Relaxed surfaces of K2Cu3Se3 (C2/m)

Miller indices refer to the conventional cell with roughly a = 14.1 Å, b = 3.9 Å, c = 13.2 Å, beta = 91.6°. A slab's termination, or an adsorbate's site, needn't be the most stable one. Unless it was free, the lattice is the bulk crystal's, which may come from another functional.

A (20-1) slab (12 Cu, 8 K and 12 Se atoms), relaxed in r2SCAN+rVV10:
32
Lattice="3.897 0 0 1.9485 14.6479 0 0 0 27.0096" pbc="T T F"
Se 3.897 10.488 7.68
Cu 3.897 8.116 8.323
K 1.948 13.011 8.574
Se 1.948 6.905 8.704
Cu 1.948 9.529 8.696
K 3.897 4.066 9.007
Se 1.948 1.063 9.178
Cu 3.897 10.389 10.098
Cu 3.897 1.07 10.48
Se 1.948 10.613 11.411
K 3.897 7.179 11.492
Se 1.948 4.387 11.71
Cu 1.948 1.942 11.786
K 3.897 13.05 12.662
Se 3.897 0.965 12.855
Cu 3.897 3.524 12.884
Cu 1.948 4.861 14.126
Se 1.948 7.42 14.155
K 3.897 9.983 14.347
Cu 3.897 6.444 15.224
Se 3.897 3.998 15.299
K 1.948 1.207 15.517
Se 1.948 12.42 15.599
Cu 1.948 7.315 16.53
Cu 3.897 12.644 16.911
Se 3.897 7.323 17.831
K 1.948 4.32 18.003
Se 3.897 1.48 18.306
Cu 1.948 13.504 18.314
K 1.948 10.022 18.436
Cu 1.948 0.27 18.686
Se 3.897 12.545 19.33

A (203) slab (18 Cu, 12 K and 18 Se atoms), relaxed in r2SCAN+rVV10:
48
Lattice="3.897 0 0 -1.9485 25.5834 0 0 0 26.1265" pbc="T T F"
K 0 18.797 8.194
Cu 1.948 23.933 8.385
Cu 0 22.616 8.584
Se 0 25.136 8.599
Se 1.948 4.891 8.688
Se 1.948 21.374 8.708
K 0 2.262 9.074
Cu 1.948 7.281 9.208
Se 0 8.512 9.539
Cu 0 5.878 9.687
Se 0 13.902 9.847
K 1.948 11.183 9.937
Cu 0 16.226 10.35
Se 1.948 17.538 10.523
Cu 1.948 14.747 10.976
Cu 1.948 4.833 11.132
K 0 20.577 11.381
K 1.948 24.858 11.469
Se 1.948 1.999 12.193
Cu 0 3.311 12.177
Se 0 5.642 12.306
Cu 0 13.511 12.335
K 1.948 8.355 12.511
Se 0 11.075 12.694
Se 1.948 14.509 13.432
K 0 17.229 13.615
Cu 1.948 12.073 13.792
Se 1.948 19.942 13.821
Cu 1.948 22.273 13.949
Se 0 23.584 13.934
K 0 0.726 14.658
K 1.948 5.007 14.745
Cu 0 20.75 14.995
Cu 0 10.836 15.15
Se 0 8.045 15.604
Cu 1.948 9.358 15.776
K 0 14.4 16.19
Se 1.948 11.681 16.28
Cu 1.948 19.706 16.44
Se 1.948 17.072 16.588
Cu 0 18.302 16.918
K 1.948 23.321 17.052
Se 0 4.209 17.418
Se 0 20.692 17.439
Se 1.948 0.448 17.527
Cu 1.948 2.967 17.542
Cu 0 1.65 17.742
K 1.948 6.786 17.933

A (001) slab (6 Cu, 4 K and 6 Se atoms), relaxed in r2SCAN+rVV10:
16
Lattice="3.897 0 0 -1.9485 7.1014 0 0 0 26.8056" pbc="T T F"
K 0 1.943 7.97
Se 0 6.566 8.636
Cu 1.948 5.415 9.17
Se 1.948 3.252 10.154
Cu 0 4.636 10.59
K 0 0.837 11.511
Cu 1.948 4.176 12.554
Se 0 5.59 12.847
Se 1.948 2.154 13.959
Cu 0 3.568 14.251
K 1.948 6.907 15.295
Cu 1.948 3.108 16.216
Se 0 4.492 16.652
Cu 0 2.329 17.635
Se 1.948 1.178 18.169
K 1.948 5.801 18.836

A (102) slab (24 Cu, 16 K and 24 Se atoms), relaxed in r2SCAN+rVV10 with the first 32 atoms held:
64
Lattice="3.897 0 0 0 31.885 0 0 0 25.735" pbc="T T F"
Cu 1.948 4.467 10.708
Cu 0 13.337 10.759
Se 1.948 19.892 11.122
Cu 1.948 22.259 11.137
Se 0 23.554 11.069
Se 0 10.909 11.194
K 0 17.189 11.31
K 0 30.842 11.352
K 1.948 8.226 11.497
K 1.948 26.458 11.455
Se 1.948 14.506 11.613
Se 1.948 1.861 11.738
Cu 0 3.156 11.67
Se 0 5.523 11.685
Cu 1.948 12.079 12.048
Cu 0 20.948 12.099
Cu 0 10.937 13.636
Cu 1.948 19.806 13.688
Se 1.948 30.024 13.997
Se 1.948 17.379 14.122
Se 0 26.362 14.05
Cu 0 28.729 14.065
K 1.948 23.659 14.238
K 1.948 5.427 14.28
K 0 1.043 14.383
K 0 14.696 14.425
Se 0 20.976 14.541
Cu 1.948 9.625 14.598
Se 1.948 11.993 14.613
Se 0 8.331 14.666
Cu 0 18.548 14.976
Cu 1.948 27.418 15.027
Se 1.948 4.341 8.212
Se 0 13.383 8.203
Cu 0 15.747 8.223
Se 1.948 17.014 8.322
Cu 0 29.685 8.334
Cu 1.948 6.749 8.361
Se 0 8.006 8.539
K 1.948 10.7 8.455
Se 1.948 30.889 8.508
K 0 19.473 8.582
K 1.948 24.589 8.609
Cu 1.948 28.374 8.587
K 0 1.753 8.694
Se 0 27.134 8.753
Cu 0 5.431 9.091
Cu 1.948 14.44 9.135
Cu 1.948 17.445 16.6
Cu 0 26.454 16.644
Se 0 4.751 16.982
K 0 30.132 17.041
Cu 1.948 3.511 17.148
K 1.948 7.296 17.126
Se 1.948 0.996 17.227
K 0 12.412 17.153
Se 0 23.879 17.196
K 1.948 21.185 17.28
Cu 0 2.2 17.401
Se 1.948 14.871 17.413
Cu 1.948 25.136 17.374
Cu 0 16.138 17.512
Se 0 18.502 17.532
Se 1.948 27.544 17.523
